Relaxed structures: P6/mmm FeSn(0001) on P6/mmm AlB2(0001)

1 cell of FeSn(0001) on 3 of AlB2(0001), with [2-1-10] along [1-100]; the film is strained by −2.2% and −2.2% in the plane and +2.4% along its normal. The learned potential PET-MAD placed the film on the substrate, for up to three pairs of terminations. DFT then relaxed up to 6 Å on each side of the interface, with the rest of the substrate held and the rest of the film rigid, and the same atoms of each slab alone.

The interface (12 Al, 24 B, 9 Fe and 9 Sn atoms), relaxed in r2SCAN+rVV10:
54
Lattice="0 5.1759 0 -4.4825 -2.588 0 0 0 38.4" pbc="T T F"
Al -4.478 -2.579 6.771
Al -2.984 0.009 6.771
Al -1.49 2.597 6.771
B -4.478 -0.859 8.553
B -1.489 -0.859 8.553
B -4.476 0.866 8.552
B -1.488 0.866 8.552
B -2.983 1.729 8.553
B -2.982 3.454 8.552
Al -2.99 0.004 10.141
Al -0.001 0.004 10.141
Al -1.496 2.592 10.141
B -2.988 -1.725 11.767
B -1.494 -0.863 11.767
B -1.494 0.863 11.767
B -2.988 1.725 11.767
B 0 1.725 11.767
B 0 3.451 11.767
Al -2.988 0 13.399
Al 0 0 13.399
Al -1.494 2.588 13.399
B -2.99 -1.724 15.012
B -4.481 -0.864 15.007
B -1.496 0.864 15.012
B -2.987 1.725 15.007
B -0.002 3.451 15.014
B -1.492 4.312 15.038
Al -3.017 0.015 16.692
Al -4.458 2.6 16.694
Al -1.493 2.559 16.694
B -1.498 -0.862 18.076
B -2.977 -1.718 18.151
B -1.496 0.848 18.151
B -0.014 3.458 18.153
B -2.989 1.725 18.264
B -0.001 1.724 18.264
Fe -3.76 0.444 20.099
Fe -1.486 1.687 20.109
Fe -3.699 3.029 20.109
Sn -1.49 4.309 20.589
Sn -4.476 -0.866 22.426
Sn -2.984 1.719 22.426
Fe -3.729 0.426 24.68
Fe -1.488 1.72 24.68
Fe -3.729 3.014 24.68
Sn -1.488 4.308 24.68
Sn -4.477 -0.868 26.973
Sn -2.982 1.72 26.973
Fe -3.729 0.426 29.266
Fe -1.488 1.72 29.266
Fe -3.729 3.014 29.266
Sn -1.488 4.308 29.266
Sn -4.477 -0.868 31.559
Sn -2.982 1.72 31.559

The strained slab of P6/mmm FeSn(0001) alone (9 Fe and 9 Sn atoms), relaxed in r2SCAN+rVV10:
18
Lattice="0 5.1759 0 -4.4825 -2.588 0 0 0 25.6" pbc="T T F"
Sn -1.502 -0.866 6.551
Fe -3.751 -2.148 7.129
Fe -3.746 0.423 7.098
Fe -1.489 1.721 7.13
Sn -2.996 1.723 9.356
Sn -0.006 1.726 9.375
Fe -3.743 -2.158 11.653
Sn -1.502 -0.864 11.653
Fe -3.743 0.43 11.653
Fe -1.502 1.724 11.653
Sn -2.996 1.724 13.947
Sn -0.007 1.724 13.947
Fe -3.743 -2.158 16.24
Sn -1.502 -0.864 16.24
Fe -3.743 0.43 16.24
Fe -1.502 1.724 16.24
Sn -2.996 1.724 18.533
Sn -0.007 1.724 18.533

The interface (12 Al, 24 B, 9 Fe and 9 Sn atoms), relaxed in r2SCAN+rVV10:
54
Lattice="0 5.1759 0 -4.4825 -2.588 0 0 0 38.4" pbc="T T F"
B -2.975 -1.714 6.697
B -4.47 -0.851 6.696
B -1.481 -0.851 6.696
B -4.469 0.874 6.697
B -1.481 0.874 6.697
B -2.975 1.737 6.696
Al -4.471 -2.578 8.202
Al -2.977 0.01 8.202
Al -1.482 2.598 8.202
B -4.474 -0.862 9.946
B -4.474 0.863 9.946
B -1.485 0.863 9.946
B -2.98 1.726 9.946
B -2.98 3.451 9.946
B -1.486 4.314 9.946
Al -2.988 0 11.546
Al 0 0 11.546
Al -1.494 2.588 11.546
B -2.988 -1.725 13.178
B -1.494 -0.863 13.178
B -1.494 0.863 13.178
B -2.988 1.725 13.178
B 0 1.725 13.178
B 0 3.451 13.178
Al -2.995 0.046 14.807
Al -0.007 0.054 14.81
Al -1.5 2.635 14.807
B -3.005 -1.617 16.44
B -1.508 -0.753 16.411
B -1.507 0.971 16.437
B -2.996 1.835 16.41
B -0.015 3.559 16.407
B -0.012 1.826 16.474
Al -0.017 0.059 18.148
Al -3.023 0.277 18.087
Al -1.485 2.872 18.084
Fe -0.018 3.433 20.099
Fe -2.191 -0.53 20.166
Fe -2.319 2.054 20.157
Sn -0.014 0.885 20.804
Sn -3.011 0.842 22.476
Sn -1.509 3.429 22.479
Fe -2.262 -0.437 24.725
Sn -0.021 0.857 24.725
Fe -2.262 2.151 24.725
Fe -0.021 3.445 24.725
Sn -3.009 0.857 27.018
Sn -1.515 3.445 27.018
Fe -2.262 -0.437 29.312
Sn -0.021 0.857 29.312
Fe -2.262 2.151 29.312
Fe -0.021 3.445 29.312
Sn -3.009 0.857 31.605
Sn -1.515 3.445 31.605
